Relaxed structures from a DFT study of the reaction MoOI2* → MoOI* + I* on Mo(110) precovered with 10.7 O per nm²

They can include metastable forms and reference structures, such as a clean host or a free molecule. Learned potentials proposed many of the starting structures, and made any amorphous part.

A slab (Mo64O12), relaxed in rev-vdW-DF2 with the first 32 atoms held:
76
Lattice="10.9074 0 0 -3.6358 10.2836 0 0 0 25" pbc="T T F"
Mo 0 0 6
Mo 2.727 0 6
Mo 5.454 0 6
Mo 8.181 0 6
Mo -0.909 2.571 6
Mo 1.818 2.571 6
Mo 4.545 2.571 6
Mo 7.272 2.571 6
Mo -1.818 5.142 6
Mo 0.909 5.142 6
Mo 3.636 5.142 6
Mo 6.363 5.142 6
Mo -2.727 7.713 6
Mo 0 7.713 6
Mo 2.727 7.713 6
Mo 5.454 7.713 6
Mo 0.909 1.285 8.226
Mo 3.636 1.285 8.226
Mo 6.363 1.285 8.226
Mo 9.089 1.285 8.226
Mo 0 3.856 8.226
Mo 2.727 3.856 8.226
Mo 5.454 3.856 8.226
Mo 8.181 3.856 8.226
Mo -0.909 6.427 8.226
Mo 1.818 6.427 8.226
Mo 4.545 6.427 8.226
Mo 7.272 6.427 8.226
Mo -1.818 8.998 8.226
Mo 0.909 8.998 8.226
Mo 3.636 8.998 8.226
Mo 6.363 8.998 8.226
Mo 4.59 2.592 10.438
Mo 4.557 10.27 10.413
Mo -0.871 2.532 10.473
Mo 1.854 2.541 10.492
Mo 7.311 2.541 10.484
Mo -1.808 5.116 10.478
Mo 0.904 5.133 10.484
Mo 3.65 5.142 10.48
Mo 6.385 5.134 10.471
Mo -2.709 7.687 10.463
Mo 0.006 7.727 10.537
Mo 2.726 7.715 10.453
Mo 5.467 7.703 10.461
Mo -3.608 10.238 10.462
Mo -0.847 10.255 10.456
Mo 1.85 10.261 10.451
Mo 1.152 1.181 12.615
Mo 9.3 1.237 12.643
Mo 4.02 1.407 12.627
Mo 3.572 8.952 12.603
Mo 6.256 8.966 12.591
Mo 6.57 1.242 12.68
Mo 0.129 3.772 12.739
Mo 2.82 3.83 12.747
Mo 5.611 3.833 12.726
Mo 8.318 3.807 12.737
Mo -0.922 6.293 12.749
Mo 1.798 6.345 12.681
Mo 4.533 6.329 12.671
Mo 7.225 6.357 12.742
Mo -1.986 8.82 12.734
Mo 0.663 9.133 12.933
O 2.759 0.102 13.633
O 2.14 8.117 13.754
O 1.469 2.765 13.861
O 6.917 2.781 13.887
O 9.644 2.762 13.889
O 4.193 2.941 13.925
O 0.425 5.404 13.927
O 8.557 5.415 13.942
O 3.154 5.503 13.895
O 5.82 5.48 13.939
O -0.655 7.912 13.941
O 7.453 8.062 13.909
